Computed properties of HgPdAu6 (I4/mmm)

This crystal was derived from MgPdAu6 (I4/mmm; itself a constructed crystal) by replacing Mg by Cd, then replacing Cd by Hg.

Our DFT code relaxed the cell in r2SCAN, with our DFT code's soft PAW datasets, plane waves to 500 eV, Gaussian smearing of 0.1 eV. A copy was also relaxed with PBEsol (our DFT code), the machine-learned potential PET-MAD-S 1.6 and MS0 (VASP).

Computing times, on virtual CPUs of a shared AMD EPYC server
Method | k-points | One run
r2SCAN (our DFT code) | 9×9×9 | 88 s on 1 CPU
r2SCAN (VASP) | 9×9×9 | not given
PBEsol (our DFT code) | 9×9×9 | 50 s on 1 CPU
SCAN (VASP) | 9×9×9 | not given
MS0 (VASP) | 9×9×9 | not given
HSE06 (our DFT code) | 7×7×7 | 50 s on 8 CPUs
HSEsol (our DFT code) | 7×7×7 | 42 s on 8 CPUs
PET-MAD-S 1.6 | n/a | under 1 s on 1 CPU
One run is the wall time to compute the 8-atom cell from scratch, at fixed geometry with those k-points, plus any analysis of its bands, orbitals and charges, which differs between methods.

MS0 is the first meta-GGA “made simple”. The density of states is a broadened average over interpolated bands, and can be 20% or more from the value at the Fermi level itself.

The crystal is tetragonal (I4/mmm). Its primitive cell in extended XYZ format, in Å:
8
Lattice="0 -4.099 0 -4.099 0 0 2.0495 -2.0495 -8.3525" pbc="T T T"
Hg 0 0 0
Pd -2.049 -2.049 0
Au -2.049 -2.049 -4.148
Au 0 -4.099 -4.205
Au -2.049 -4.099 -6.263
Au 0 -2.049 -2.089
Au 0 -2.049 -6.263
Au -2.049 -4.099 -2.089

Property | r2SCAN | PBEsol | PET-MAD-S 1.6 | MS0
Formation energy (eV/atom) | −0.050 | −0.054 | −0.047 | −0.046
Volume per atom (Å³) | 17.54 | 17.01 | 17.75 | 16.88
Bulk modulus (GPa) | n/a | 166 | 117 | n/a
Density of states at E_F (states/eV per atom) | 0.30 | 0.32 | n/a | 0.32
Highest phonon at Γ (cm⁻¹) | 141 | 152 | 135 | n/a

It has no band gap in r2SCAN. It has none in HSE06 or HSEsol either. With 12×12×12 k-points in place of 9×9×9, r2SCAN gives a density of states at E_F of 0.33 states/eV per atom. Local-orbital BLYP in the program SIESTA disagrees on the volume per atom, giving 19.44 Å³.

At 0 K, r2SCAN finds no imaginary vibration at the zone centre.